Relaxed structures: P63mc GaN(11-20) on P31c Si3N4(10-10)

3 cells of GaN(11-20) on 2 of Si3N4(10-10), with [1-100] along [0001]; the film is strained by +1.8% and −0.4% in the plane and −0.4% along its normal. The learned potential PET-MAD placed the film on the substrate, for up to three pairs of terminations. DFT then relaxed up to 6 Å on each side of the interface, with the rest of the substrate held and the rest of the film rigid, and the same atoms of each slab alone.

The interface (72 Ga, 168 N and 72 Si atoms), relaxed in r2SCAN+rVV10:
312
Lattice="5.6136 0 0 0 15.4883 0 0 0 51.2" pbc="T T F"
Si 5.57 0.753 6.62
Si 5.57 8.497 6.62
N 1.598 1.053 6.763
N 1.598 8.797 6.763
N 2.188 3.832 6.897
N 2.188 11.576 6.897
N 4.275 1.631 7.093
N 0.08 6.882 7.112
N 4.275 9.376 7.093
N 0.08 14.626 7.112
Si 2.639 2.337 7.245
Si 2.639 10.081 7.245
N 2.951 6.314 7.469
N 2.951 14.058 7.469
Si 1.681 7.311 7.723
Si 1.681 15.055 7.723
Si 2.659 4.718 8.212
Si 4.455 6.425 8.232
Si 2.659 12.462 8.212
Si 4.455 14.169 8.232
Si 4.406 1.581 8.911
N 4.346 4.861 8.908
Si 4.406 9.325 8.911
N 4.346 12.605 8.908
N 2.893 2.305 9.062
N 2.893 10.049 9.062
N 0.167 2.429 9.4
N 1.585 7.73 9.392
N 4.462 7.704 9.406
N 0.167 10.174 9.4
N 4.462 15.448 9.406
N 1.585 15.474 9.392
N 1.467 4.974 9.526
N 1.467 12.718 9.526
Si 5.582 4.106 9.837
Si 5.582 11.85 9.837
Si 1.6 1.611 9.924
Si 1.6 9.356 9.924
Si 1.617 6.413 10.476
Si 1.617 14.157 10.476
Si 4.442 7.4 11.079
Si 4.442 15.145 11.079
N 0.223 6.506 11.497
N 3.018 6.502 11.474
N 0.223 14.25 11.497
N 3.018 14.246 11.474
N 1.53 1.687 11.645
N 5.298 3.872 11.569
N 1.53 9.431 11.645
N 5.298 11.616 11.569
N 4.337 1.158 11.95
N 4.337 8.902 11.95
Si 5.612 2.301 12.221
Si 5.612 10.045 12.221
Si 5.612 5.221 12.604
Si 5.612 12.966 12.604
Si 2.806 1.349 12.77
Si 2.806 9.093 12.77
Si 2.806 6.173 13.154
Si 2.806 13.917 13.154
N 1.53 5.03 13.425
N 1.53 12.774 13.425
N 4.337 5.559 13.73
N 4.337 13.303 13.73
N 2.491 0 13.805
N 2.491 7.744 13.805
N 3.025 2.628 13.928
N 0.218 2.664 13.907
N 0.218 10.409 13.907
N 3.025 10.372 13.928
Si 1.64 3.558 14.341
Si 1.64 11.303 14.341
Si 4.447 2.557 14.919
Si 4.447 10.301 14.919
Si 2.806 0.222 15.491
Si 4.447 5.501 15.462
Si 2.806 7.966 15.491
Si 4.447 13.245 15.462
N 4.337 1.028 15.735
N 4.337 8.772 15.735
N 1.644 3.872 16.041
N 4.45 3.872 16.041
N 3.025 6.324 16.02
N 1.644 11.616 16.041
N 4.45 11.616 16.041
N 3.025 14.068 16.02
N 0.218 6.324 16.061
N 0.218 14.068 16.061
N 1.53 1.028 16.346
N 1.53 8.772 16.346
Si 5.612 0.222 16.59
Si 1.64 5.501 16.619
Si 5.612 7.966 16.59
Si 1.64 13.245 16.619
Si 1.64 2.557 17.162
Si 1.64 10.301 17.162
Si 4.447 3.558 17.74
Si 4.447 11.303 17.74
N 0.218 2.628 18.153
N 3.025 2.664 18.174
N 0.218 10.372 18.153
N 3.025 10.409 18.174
N 5.298 0 18.276
N 5.298 7.744 18.276
N 1.53 5.559 18.351
N 1.53 13.303 18.351
N 4.337 5.03 18.657
N 4.337 12.774 18.657
Si 5.612 6.173 18.927
Si 5.612 13.917 18.927
Si 5.612 1.349 19.311
Si 5.612 9.093 19.311
Si 2.806 5.221 19.477
Si 2.806 12.966 19.477
Si 2.806 2.301 19.861
Si 2.806 10.045 19.861
N 1.53 1.158 20.131
N 1.53 8.902 20.131
N 4.342 1.692 20.43
N 2.463 3.876 20.494
N 4.357 9.456 20.459
N 2.511 11.624 20.549
N 0.228 6.521 20.597
N 3.02 6.523 20.587
N 3.041 14.232 20.641
N 0.203 14.263 20.622
Si 1.638 7.436 21.03
Si 1.638 15.129 21.031
Si 4.436 6.489 21.567
Si 4.447 14.119 21.675
Si 4.363 1.58 22.139
Si 2.753 4.129 22.168
Si 4.504 9.44 22.218
Si 2.835 11.829 22.27
N 4.264 4.973 22.404
N 2.965 2.459 22.625
N 4.359 12.635 22.564
N 1.655 7.726 22.709
N 4.527 7.762 22.704
N 1.609 15.456 22.72
N 3.034 10.179 22.764
N 4.363 15.472 22.772
N 0.071 2.436 22.895
N 0.213 10.268 22.951
Si 1.601 1.606 23.126
N 1.466 4.875 23.053
N 1.649 12.643 23.238
Si 1.638 9.36 23.318
Si 5.469 4.274 23.397
Si 0.022 12.024 23.692
Si 1.665 6.398 23.851
Si 1.545 14.207 23.976
Si 4.586 7.284 24.359
Si 4.443 15.049 24.483
N 0.042 13.954 24.661
N 1.477 1.765 24.838
Si 5.457 2.366 24.806
N 3.06 6.594 24.795
N 4.899 3.885 24.932
N 0.349 6.516 24.936
N 1.576 9.145 25.071
N 2.785 14.816 25.202
N 4.446 1.124 25.343
N 5.4 11.406 25.305
N 4.343 8.641 25.434
Si 2.763 1.114 25.708
Si 2.754 8.028 25.696
Si 0.01 9.756 25.654
Ga 0.557 6.447 26.926
Ga 0.415 11.928 27.062
N 2.439 1.889 27.248
Ga 2.35 14.093 27.167
Ga 2.385 3.844 27.327
N 2.248 7.544 27.276
N 2.279 12.248 27.264
N 0.776 4.654 27.369
N 0.328 9.923 27.366
N 0.649 14.89 27.388
Ga 0.601 1.182 27.522
Ga 2.058 9.437 27.682
N 5.158 7.16 28.604
Ga 5.279 4.018 28.735
N 3.43 4.617 28.718
Ga 3.303 6.597 28.665
N 3.366 14.884 28.748
N 5.191 2.059 28.819
Ga 5.059 9.1 28.811
Ga 3.278 11.814 28.791
N 5.123 12.37 28.769
Ga 5.208 14.276 28.815
Ga 3.397 1.305 28.85
N 3.303 9.855 28.958
N 2.395 2.036 30.35
Ga 2.405 4.001 30.342
Ga 0.496 6.55 30.262
N 2.367 7.167 30.313
Ga 0.485 11.713 30.318
Ga 0.541 1.392 30.427
N 0.549 4.604 30.383
N 0.484 9.738 30.363
N 2.326 12.36 30.413
Ga 2.366 14.296 30.353
N 0.526 14.947 30.423
Ga 2.33 9.116 30.469
Ga 5.192 3.993 31.938
N 3.335 4.603 31.934
Ga 3.311 6.553 31.919
N 5.174 7.173 31.897
Ga 3.306 11.725 31.944
N 5.161 12.332 31.935
N 3.328 14.936 31.94
Ga 3.328 1.394 31.953
N 5.173 2.042 31.955
Ga 5.168 9.128 31.952
N 3.322 9.765 31.979
Ga 5.175 14.284 31.954
Ga 0.506 1.394 33.521
N 2.363 2.021 33.521
Ga 2.369 3.975 33.522
N 0.514 4.602 33.522
Ga 0.506 6.557 33.521
N 2.363 7.184 33.521
Ga 2.369 9.138 33.522
N 0.514 9.764 33.522
Ga 0.506 11.719 33.521
N 2.363 12.346 33.521
Ga 2.369 14.301 33.522
N 0.514 14.927 33.522
Ga 3.313 1.394 35.106
N 5.17 2.021 35.106
Ga 5.176 3.975 35.107
N 3.321 4.602 35.106
Ga 3.313 6.557 35.106
N 5.17 7.184 35.106
Ga 5.176 9.138 35.107
N 3.321 9.764 35.106
Ga 3.313 11.719 35.106
N 5.17 12.346 35.106
Ga 5.176 14.301 35.107
N 3.321 14.927 35.106
Ga 0.506 1.394 36.69
N 2.363 2.021 36.69
Ga 2.369 3.975 36.691
N 0.514 4.602 36.691
Ga 0.506 6.557 36.69
N 2.363 7.184 36.69
Ga 2.369 9.138 36.691
N 0.514 9.764 36.691
Ga 0.506 11.719 36.69
N 2.363 12.346 36.69
Ga 2.369 14.301 36.691
N 0.514 14.927 36.691
Ga 3.313 1.394 38.275
N 5.17 2.021 38.275
Ga 5.176 3.975 38.276
N 3.321 4.602 38.276
Ga 3.313 6.557 38.275
N 5.17 7.184 38.275
Ga 5.176 9.138 38.276
N 3.321 9.764 38.276
Ga 3.313 11.719 38.275
N 5.17 12.346 38.275
Ga 5.176 14.301 38.276
N 3.321 14.927 38.276
Ga 0.506 1.394 39.86
N 2.363 2.021 39.859
Ga 2.369 3.975 39.86
N 0.514 4.602 39.86
Ga 0.506 6.557 39.86
N 2.363 7.184 39.859
Ga 2.369 9.138 39.86
N 0.514 9.764 39.86
Ga 0.506 11.719 39.86
N 2.363 12.346 39.859
Ga 2.369 14.301 39.86
N 0.514 14.927 39.86
Ga 3.321 1.388 41.417
N 5.179 2.013 41.447
Ga 5.169 3.969 41.417
N 3.311 4.595 41.446
Ga 3.321 6.551 41.417
N 5.179 7.176 41.447
Ga 5.169 9.132 41.417
N 3.311 9.757 41.446
Ga 3.321 11.713 41.417
N 5.179 12.339 41.447
Ga 5.169 14.295 41.417
N 3.311 14.92 41.446
N 2.362 2.024 43.031
N 0.514 4.605 43.031
N 2.362 7.187 43.031
N 0.514 9.768 43.031
N 2.362 12.349 43.031
N 0.514 14.931 43.031
Ga 0.527 1.391 43.07
Ga 2.348 3.973 43.069
Ga 0.527 6.554 43.07
Ga 2.348 9.135 43.069
Ga 0.527 11.717 43.07
Ga 2.348 14.298 43.069
Ga 3.511 1.27 44.369
Ga 4.978 3.851 44.368
Ga 3.511 6.433 44.369
Ga 4.978 9.014 44.368
Ga 3.511 11.595 44.369
Ga 4.978 14.177 44.368
N 5.179 2.045 44.595
N 3.309 4.625 44.596
N 5.179 7.208 44.595
N 3.309 9.787 44.596
N 5.179 12.371 44.595
N 3.309 14.95 44.596

The strained slab of P63mc GaN(11-20) alone (72 Ga and 72 N atoms), relaxed in r2SCAN+rVV10:
144
Lattice="5.6136 0 0 0 15.4883 0 0 0 30.72" pbc="T T F"
N 2.371 2.046 6.67
N 0.512 4.627 6.67
N 2.37 7.209 6.67
N 0.512 9.79 6.67
N 2.37 12.372 6.67
N 0.512 14.953 6.67
Ga 0.699 1.274 6.882
Ga 2.183 3.856 6.882
Ga 0.699 6.437 6.882
Ga 2.183 9.018 6.882
Ga 0.699 11.6 6.882
Ga 2.183 14.181 6.882
Ga 3.333 1.395 8.191
N 5.168 2.028 8.231
Ga 5.163 3.976 8.192
N 3.328 4.61 8.232
Ga 3.333 6.558 8.191
N 5.168 7.191 8.232
Ga 5.163 9.139 8.191
N 3.328 9.773 8.232
Ga 3.333 11.72 8.191
N 5.168 12.354 8.231
Ga 5.163 14.302 8.192
N 3.328 14.935 8.232
Ga 0.516 1.39 9.839
N 2.374 2.017 9.82
Ga 2.367 3.971 9.839
N 0.509 4.598 9.82
Ga 0.516 6.553 9.839
N 2.374 7.18 9.82
Ga 2.367 9.134 9.839
N 0.509 9.761 9.82
Ga 0.516 11.715 9.839
N 2.373 12.343 9.819
Ga 2.367 14.297 9.839
N 0.509 14.924 9.82
Ga 3.316 1.394 11.397
N 5.169 2.022 11.402
Ga 5.18 3.975 11.397
N 3.327 4.604 11.403
Ga 3.316 6.557 11.397
N 5.169 7.185 11.402
Ga 5.18 9.138 11.397
N 3.327 9.767 11.403
Ga 3.316 11.719 11.397
N 5.169 12.348 11.403
Ga 5.18 14.301 11.397
N 3.327 14.929 11.403
Ga 0.509 1.394 12.98
N 2.366 2.021 12.98
Ga 2.372 3.975 12.981
N 0.517 4.601 12.98
Ga 0.509 6.556 12.98
N 2.366 7.183 12.98
Ga 2.372 9.138 12.981
N 0.517 9.764 12.98
Ga 0.509 11.719 12.98
N 2.366 12.346 12.98
Ga 2.372 14.301 12.981
N 0.517 14.927 12.98
Ga 3.316 1.394 14.564
N 5.173 2.021 14.564
Ga 5.179 3.975 14.565
N 3.324 4.601 14.565
Ga 3.316 6.556 14.564
N 5.173 7.183 14.564
Ga 5.179 9.138 14.565
N 3.324 9.764 14.565
Ga 3.316 11.719 14.564
N 5.173 12.346 14.564
Ga 5.179 14.301 14.565
N 3.324 14.927 14.565
Ga 0.509 1.394 16.149
N 2.366 2.021 16.149
Ga 2.372 3.975 16.15
N 0.517 4.601 16.15
Ga 0.509 6.556 16.149
N 2.366 7.183 16.149
Ga 2.372 9.138 16.15
N 0.517 9.764 16.15
Ga 0.509 11.719 16.149
N 2.366 12.346 16.149
Ga 2.372 14.301 16.15
N 0.517 14.927 16.15
Ga 3.316 1.394 17.734
N 5.173 2.021 17.733
Ga 5.179 3.975 17.734
N 3.324 4.601 17.734
Ga 3.316 6.556 17.734
N 5.173 7.183 17.733
Ga 5.179 9.138 17.734
N 3.324 9.764 17.734
Ga 3.316 11.719 17.734
N 5.173 12.346 17.733
Ga 5.179 14.301 17.734
N 3.324 14.927 17.734
Ga 0.509 1.394 19.318
N 2.366 2.021 19.318
Ga 2.372 3.975 19.319
N 0.517 4.601 19.319
Ga 0.509 6.556 19.318
N 2.366 7.183 19.318
Ga 2.372 9.138 19.319
N 0.517 9.764 19.319
Ga 0.509 11.719 19.318
N 2.366 12.346 19.318
Ga 2.372 14.301 19.319
N 0.517 14.927 19.319
Ga 3.324 1.387 20.875
N 5.182 2.013 20.905
Ga 5.172 3.969 20.876
N 3.314 4.594 20.905
Ga 3.324 6.55 20.875
N 5.182 7.176 20.905
Ga 5.172 9.132 20.876
N 3.314 9.757 20.905
Ga 3.324 11.713 20.875
N 5.182 12.339 20.905
Ga 5.172 14.294 20.876
N 3.314 14.92 20.905
Ga 0.53 1.391 22.529
N 2.365 2.024 22.489
Ga 2.351 3.972 22.527
N 0.517 4.605 22.489
Ga 0.53 6.554 22.529
N 2.365 7.186 22.489
Ga 2.351 9.135 22.527
N 0.517 9.768 22.489
Ga 0.53 11.716 22.529
N 2.365 12.349 22.489
Ga 2.351 14.298 22.527
N 0.517 14.931 22.489
Ga 3.514 1.27 23.828
Ga 4.981 3.851 23.827
Ga 3.514 6.432 23.828
Ga 4.981 9.014 23.827
Ga 3.514 11.595 23.828
Ga 4.981 14.177 23.827
N 5.182 2.045 24.054
N 3.312 4.624 24.054
N 5.182 7.208 24.054
N 3.312 9.787 24.054
N 5.182 12.37 24.054
N 3.312 14.95 24.054
